Relaxed structures from a DFT study of SiF3CH3 adsorbed on Si-terminated TaSi2(10-12)

They can include metastable forms and reference structures, such as a clean host or a free molecule. Learned potentials proposed many of the starting structures, and made any amorphous part.

A slab (CF3H3Si61Ta27), relaxed in rev-vdW-DF2 with the first 45 atoms held:
95
Lattice="14.3049 0 0 -4.6427 10.6756 0 0 0 25" pbc="T T F"
Si 10.787 1.638 6
Si 6.519 2.264 6.038
Si -0.298 5.197 6
Si 9.74 5.822 6.038
Si 2.923 8.755 6
Si -1.344 9.381 6.038
Si 13.721 0.529 6.488
Si 2.636 4.087 6.488
Si 5.857 7.646 6.488
Ta 8.317 0.564 6.88
Si 4.068 1.101 6.86
Ta 11.538 4.123 6.88
Si 7.289 4.66 6.86
Ta 0.454 7.681 6.88
Si 10.509 8.218 6.86
Ta 0.257 3.004 7.31
Ta 3.478 6.563 7.31
Ta 6.698 10.121 7.31
Ta 1.67 0.107 7.74
Ta 4.891 3.665 7.74
Ta 8.112 7.224 7.74
Si 9.069 3.049 7.759
Si -2.015 6.607 7.759
Si 1.205 10.166 7.759
Si 12.182 1.921 8.132
Si 1.098 5.48 8.132
Si 4.319 9.038 8.132
Si 6.761 2.045 8.581
Si 2.493 2.671 8.62
Si 9.981 5.604 8.581
Si 5.714 6.229 8.62
Si -1.103 9.162 8.581
Si 8.935 9.788 8.62
Si 9.695 0.936 9.069
Si -1.389 4.494 9.069
Si 1.831 8.053 9.069
Si 0.042 1.508 9.442
Si 3.263 5.067 9.442
Si 6.483 8.625 9.442
Ta 4.291 0.971 9.461
Ta 7.512 4.53 9.461
Ta 10.733 8.088 9.461
Ta 10.536 3.411 9.891
Ta -0.548 6.97 9.891
Ta 2.672 10.528 9.891
Ta 11.949 0.515 10.302
Si 5.047 3.442 10.312
Ta 0.865 4.073 10.301
Si 8.267 7.001 10.312
Ta 4.086 7.632 10.302
Si -2.817 10.559 10.312
Si 8.178 2.326 10.699
Si 11.4 5.884 10.697
Si 0.315 9.444 10.697
Si 12.777 3.083 11.171
Si 1.693 6.642 11.174
Si 4.914 10.202 11.173
Si 2.701 2.459 11.259
Si 5.923 6.018 11.259
Si 9.143 9.576 11.259
Si 5.648 1.36 11.714
Si 8.87 4.919 11.712
Si -2.215 8.477 11.714
Ta 0.289 1.411 12.023
Ta 3.508 4.969 12.023
Ta 6.729 8.527 12.023
Si 10.403 1.926 12.212
Si -0.681 5.485 12.209
Si 2.539 9.042 12.209
Ta 3.324 0.23 12.386
Ta 6.544 3.789 12.388
Ta 9.766 7.347 12.387
Ta 7.913 0.914 12.84
Ta 11.134 4.474 12.84
Ta 0.05 8.031 12.84
Si 12.213 0.267 12.943
Si 1.126 3.825 12.942
Si 4.345 7.375 12.944
Si 4.157 2.667 13.239
Si 7.377 6.227 13.239
Si -3.708 9.785 13.239
Si 12.775 2.655 13.572
Si 8.863 3.32 13.619
Si 1.681 6.205 13.577
Si -2.218 6.872 13.621
Si 4.885 9.745 13.567
Si 1.001 10.43 13.619
H 10.805 1.298 15.768
F 7.815 1.127 16.605
C 10.639 1.381 16.853
F 4.506 9.637 16.948
H 10.578 2.449 17.108
Si 9.095 0.51 17.326
H 11.505 0.947 17.372
F 8.826 0.59 18.892

A slab (CF3H3Si61Ta27), relaxed in rev-vdW-DF2 with the first 45 atoms held:
95
Lattice="14.3049 0 0 -4.6427 10.6756 0 0 0 25" pbc="T T F"
Si 10.787 1.638 6
Si 6.519 2.264 6.038
Si -0.298 5.197 6
Si 9.74 5.822 6.038
Si 2.923 8.755 6
Si -1.344 9.381 6.038
Si 13.721 0.529 6.488
Si 2.636 4.087 6.488
Si 5.857 7.646 6.488
Ta 8.317 0.564 6.88
Si 4.068 1.101 6.86
Ta 11.538 4.123 6.88
Si 7.289 4.66 6.86
Ta 0.454 7.681 6.88
Si 10.509 8.218 6.86
Ta 0.257 3.004 7.31
Ta 3.478 6.563 7.31
Ta 6.698 10.121 7.31
Ta 1.67 0.107 7.74
Ta 4.891 3.665 7.74
Ta 8.112 7.224 7.74
Si 9.069 3.049 7.759
Si -2.015 6.607 7.759
Si 1.205 10.166 7.759
Si 12.182 1.921 8.132
Si 1.098 5.48 8.132
Si 4.319 9.038 8.132
Si 6.761 2.045 8.581
Si 2.493 2.671 8.62
Si 9.981 5.604 8.581
Si 5.714 6.229 8.62
Si -1.103 9.162 8.581
Si 8.935 9.788 8.62
Si 9.695 0.936 9.069
Si -1.389 4.494 9.069
Si 1.831 8.053 9.069
Si 0.042 1.508 9.442
Si 3.263 5.067 9.442
Si 6.483 8.625 9.442
Ta 4.291 0.971 9.461
Ta 7.512 4.53 9.461
Ta 10.733 8.088 9.461
Ta 10.536 3.411 9.891
Ta -0.548 6.97 9.891
Ta 2.672 10.528 9.891
Ta 11.949 0.514 10.302
Si 5.045 3.441 10.311
Ta 0.865 4.073 10.303
Si 8.268 7.001 10.312
Ta 4.085 7.631 10.299
Si -2.817 10.559 10.313
Si 8.179 2.325 10.697
Si 11.4 5.884 10.698
Si 0.315 9.442 10.697
Si 12.777 3.084 11.175
Si 1.692 6.641 11.173
Si 4.914 10.2 11.176
Si 2.701 2.46 11.26
Si 5.922 6.019 11.259
Si 9.143 9.576 11.26
Si 5.65 1.359 11.713
Si 8.87 4.919 11.713
Si -2.214 8.477 11.714
Ta 0.288 1.411 12.023
Ta 3.51 4.97 12.021
Ta 6.728 8.527 12.024
Si 10.403 1.925 12.21
Si -0.68 5.484 12.21
Si 2.539 9.043 12.209
Ta 3.325 0.231 12.387
Ta 6.546 3.789 12.383
Ta 9.766 7.347 12.387
Ta 7.913 0.914 12.84
Ta 11.134 4.473 12.84
Ta 0.051 8.031 12.84
Si 12.21 0.265 12.944
Si 1.13 3.828 12.946
Si 4.344 7.38 12.941
Si 4.159 2.667 13.237
Si 7.376 6.225 13.239
Si -3.707 9.785 13.239
Si 12.764 2.644 13.577
Si 8.867 3.313 13.618
Si 1.689 6.209 13.577
Si -2.217 6.872 13.62
Si 4.896 9.755 13.579
Si 1.003 10.431 13.622
H 6.185 3.786 15.841
F 3.316 4.953 16.174
F 5.18 6.705 16.177
C 5.921 4.043 16.878
Si 4.669 5.381 16.906
H 5.535 3.141 17.372
H 6.837 4.361 17.396
F 4.273 5.8 18.388

A slab (CF3H3Si61Ta27), relaxed in rev-vdW-DF2 with the first 45 atoms held:
95
Lattice="14.3049 0 0 -4.6427 10.6756 0 0 0 25" pbc="T T F"
Si 10.787 1.638 6
Si 6.519 2.264 6.038
Si -0.298 5.197 6
Si 9.74 5.822 6.038
Si 2.923 8.755 6
Si -1.344 9.381 6.038
Si 13.721 0.529 6.488
Si 2.636 4.087 6.488
Si 5.857 7.646 6.488
Ta 8.317 0.564 6.88
Si 4.068 1.101 6.86
Ta 11.538 4.123 6.88
Si 7.289 4.66 6.86
Ta 0.454 7.681 6.88
Si 10.509 8.218 6.86
Ta 0.257 3.004 7.31
Ta 3.478 6.563 7.31
Ta 6.698 10.121 7.31
Ta 1.67 0.107 7.74
Ta 4.891 3.665 7.74
Ta 8.112 7.224 7.74
Si 9.069 3.049 7.759
Si -2.015 6.607 7.759
Si 1.205 10.166 7.759
Si 12.182 1.921 8.132
Si 1.098 5.48 8.132
Si 4.319 9.038 8.132
Si 6.761 2.045 8.581
Si 2.493 2.671 8.62
Si 9.981 5.604 8.581
Si 5.714 6.229 8.62
Si -1.103 9.162 8.581
Si 8.935 9.788 8.62
Si 9.695 0.936 9.069
Si -1.389 4.494 9.069
Si 1.831 8.053 9.069
Si 0.042 1.508 9.442
Si 3.263 5.067 9.442
Si 6.483 8.625 9.442
Ta 4.291 0.971 9.461
Ta 7.512 4.53 9.461
Ta 10.733 8.088 9.461
Ta 10.536 3.411 9.891
Ta -0.548 6.97 9.891
Ta 2.672 10.528 9.891
Ta 11.95 0.515 10.302
Si 5.047 3.442 10.312
Ta 0.865 4.073 10.301
Si 8.267 7.001 10.312
Ta 4.086 7.631 10.302
Si -2.817 10.559 10.312
Si 8.178 2.326 10.699
Si 11.4 5.884 10.697
Si 0.315 9.444 10.697
Si 12.777 3.083 11.171
Si 1.693 6.642 11.174
Si 4.914 10.202 11.172
Si 2.701 2.459 11.259
Si 5.923 6.018 11.259
Si 9.143 9.576 11.259
Si 5.649 1.36 11.714
Si 8.87 4.919 11.712
Si -2.215 8.477 11.714
Ta 0.289 1.411 12.023
Ta 3.508 4.969 12.023
Ta 6.729 8.527 12.023
Si 10.403 1.926 12.212
Si -0.681 5.485 12.209
Si 2.539 9.042 12.208
Ta 3.324 0.23 12.386
Ta 6.544 3.789 12.388
Ta 9.766 7.347 12.387
Ta 7.913 0.914 12.84
Ta 11.134 4.474 12.84
Ta 0.05 8.031 12.84
Si 12.213 0.267 12.943
Si 1.126 3.826 12.942
Si 4.346 7.375 12.944
Si 4.157 2.667 13.239
Si 7.377 6.227 13.239
Si -3.708 9.785 13.239
Si 12.776 2.655 13.572
Si 8.863 3.32 13.619
Si 1.681 6.205 13.577
Si -2.218 6.872 13.621
Si 4.885 9.745 13.567
Si 1.001 10.43 13.619
H 10.813 1.294 15.758
F 7.838 1.099 16.627
C 10.663 1.358 16.846
F 4.536 9.609 16.933
H 10.606 2.421 17.121
Si 9.127 0.478 17.328
H 11.537 0.915 17.345
F 8.875 0.542 18.898

A slab (CF3H3Si61Ta27), relaxed in rev-vdW-DF2 with the first 45 atoms held:
95
Lattice="14.3049 0 0 -4.6427 10.6756 0 0 0 25" pbc="T T F"
Si 10.787 1.638 6
Si 6.519 2.264 6.038
Si -0.298 5.197 6
Si 9.74 5.822 6.038
Si 2.923 8.755 6
Si -1.344 9.381 6.038
Si 13.721 0.529 6.488
Si 2.636 4.087 6.488
Si 5.857 7.646 6.488
Ta 8.317 0.564 6.88
Si 4.068 1.101 6.86
Ta 11.538 4.123 6.88
Si 7.289 4.66 6.86
Ta 0.454 7.681 6.88
Si 10.509 8.218 6.86
Ta 0.257 3.004 7.31
Ta 3.478 6.563 7.31
Ta 6.698 10.121 7.31
Ta 1.67 0.107 7.74
Ta 4.891 3.665 7.74
Ta 8.112 7.224 7.74
Si 9.069 3.049 7.759
Si -2.015 6.607 7.759
Si 1.205 10.166 7.759
Si 12.182 1.921 8.132
Si 1.098 5.48 8.132
Si 4.319 9.038 8.132
Si 6.761 2.045 8.581
Si 2.493 2.671 8.62
Si 9.981 5.604 8.581
Si 5.714 6.229 8.62
Si -1.103 9.162 8.581
Si 8.935 9.788 8.62
Si 9.695 0.936 9.069
Si -1.389 4.494 9.069
Si 1.831 8.053 9.069
Si 0.042 1.508 9.442
Si 3.263 5.067 9.442
Si 6.483 8.625 9.442
Ta 4.291 0.971 9.461
Ta 7.512 4.53 9.461
Ta 10.733 8.088 9.461
Ta 10.536 3.411 9.891
Ta -0.548 6.97 9.891
Ta 2.672 10.528 9.891
Ta 11.949 0.514 10.3
Si 5.046 3.442 10.313
Ta 0.865 4.073 10.302
Si 8.266 7 10.311
Ta 4.086 7.632 10.303
Si -2.817 10.559 10.312
Si 8.178 2.325 10.697
Si 11.4 5.883 10.697
Si 0.316 9.443 10.698
Si 12.777 3.083 11.176
Si 1.693 6.643 11.175
Si 4.913 10.2 11.173
Si 2.701 2.459 11.26
Si 5.922 6.018 11.26
Si 9.143 9.577 11.259
Si 5.649 1.36 11.714
Si 8.871 4.918 11.713
Si -2.214 8.478 11.713
Ta 0.287 1.41 12.023
Ta 3.509 4.97 12.023
Ta 6.73 8.529 12.021
Si 10.403 1.926 12.209
Si -0.681 5.484 12.211
Si 2.54 9.043 12.21
Ta 3.324 0.23 12.388
Ta 6.546 3.789 12.387
Ta 9.766 7.348 12.383
Ta 7.915 0.914 12.84
Ta 11.134 4.472 12.84
Ta 0.05 8.032 12.84
Si 12.208 0.264 12.941
Si 1.126 3.823 12.944
Si 4.351 7.386 12.946
Si 4.157 2.668 13.239
Si 7.379 6.226 13.237
Si -3.708 9.784 13.239
Si 12.76 2.638 13.579
Si 8.867 3.314 13.622
Si 1.68 6.203 13.577
Si -2.218 6.872 13.619
Si 4.909 9.767 13.577
Si 1.004 10.431 13.62
H 9.399 7.355 15.843
F 6.535 8.534 16.176
F 8.407 10.278 16.182
C 9.137 7.612 16.88
Si 7.89 8.954 16.909
H 8.747 6.71 17.372
H 10.054 7.925 17.398
F 7.494 9.373 18.392

A slab (CF3H3Si61Ta27), relaxed in rev-vdW-DF2 with the first 45 atoms held:
95
Lattice="14.3049 0 0 -4.6427 10.6756 0 0 0 25" pbc="T T F"
Si 10.787 1.638 6
Si 6.519 2.264 6.038
Si -0.298 5.197 6
Si 9.74 5.822 6.038
Si 2.923 8.755 6
Si -1.344 9.381 6.038
Si 13.721 0.529 6.488
Si 2.636 4.087 6.488
Si 5.857 7.646 6.488
Ta 8.317 0.564 6.88
Si 4.068 1.101 6.86
Ta 11.538 4.123 6.88
Si 7.289 4.66 6.86
Ta 0.454 7.681 6.88
Si 10.509 8.218 6.86
Ta 0.257 3.004 7.31
Ta 3.478 6.563 7.31
Ta 6.698 10.121 7.31
Ta 1.67 0.107 7.74
Ta 4.891 3.665 7.74
Ta 8.112 7.224 7.74
Si 9.069 3.049 7.759
Si -2.015 6.607 7.759
Si 1.205 10.166 7.759
Si 12.182 1.921 8.132
Si 1.098 5.48 8.132
Si 4.319 9.038 8.132
Si 6.761 2.045 8.581
Si 2.493 2.671 8.62
Si 9.981 5.604 8.581
Si 5.714 6.229 8.62
Si -1.103 9.162 8.581
Si 8.935 9.788 8.62
Si 9.695 0.936 9.069
Si -1.389 4.494 9.069
Si 1.831 8.053 9.069
Si 0.042 1.508 9.442
Si 3.263 5.067 9.442
Si 6.483 8.625 9.442
Ta 4.291 0.971 9.461
Ta 7.512 4.53 9.461
Ta 10.733 8.088 9.461
Ta 10.536 3.411 9.891
Ta -0.548 6.97 9.891
Ta 2.672 10.528 9.891
Ta 11.949 0.515 10.302
Si 5.047 3.442 10.312
Ta 0.865 4.073 10.299
Si 8.267 7 10.313
Ta 4.086 7.631 10.302
Si -2.818 10.558 10.311
Si 8.179 2.326 10.698
Si 11.399 5.884 10.697
Si 0.316 9.442 10.697
Si 12.777 3.083 11.173
Si 1.693 6.641 11.176
Si 4.914 10.201 11.175
Si 2.701 2.46 11.259
Si 5.922 6.018 11.26
Si 9.143 9.577 11.26
Si 5.649 1.361 11.713
Si 8.87 4.918 11.714
Si -2.214 8.477 11.713
Ta 0.289 1.412 12.02
Ta 3.508 4.968 12.023
Ta 6.73 8.528 12.023
Si 10.404 1.926 12.21
Si -0.681 5.485 12.209
Si 2.54 9.043 12.211
Ta 3.325 0.231 12.383
Ta 6.545 3.789 12.388
Ta 9.766 7.348 12.387
Ta 7.913 0.915 12.84
Ta 11.135 4.473 12.84
Ta 0.05 8.031 12.84
Si 12.214 0.269 12.946
Si 1.123 3.822 12.941
Si 4.346 7.382 12.944
Si 4.156 2.667 13.239
Si 7.378 6.227 13.239
Si -3.705 9.785 13.237
Si 12.772 2.65 13.577
Si 8.867 3.314 13.62
Si 1.675 6.196 13.579
Si -2.218 6.873 13.622
Si 4.9 9.761 13.577
Si 1.003 10.431 13.619
H 2.944 0.236 15.845
F 0.093 1.44 16.182
F 1.977 3.17 16.174
C 2.689 0.502 16.881
Si 1.453 1.854 16.909
H 3.612 0.812 17.393
H -2.348 10.283 17.382
F 1.065 2.283 18.391
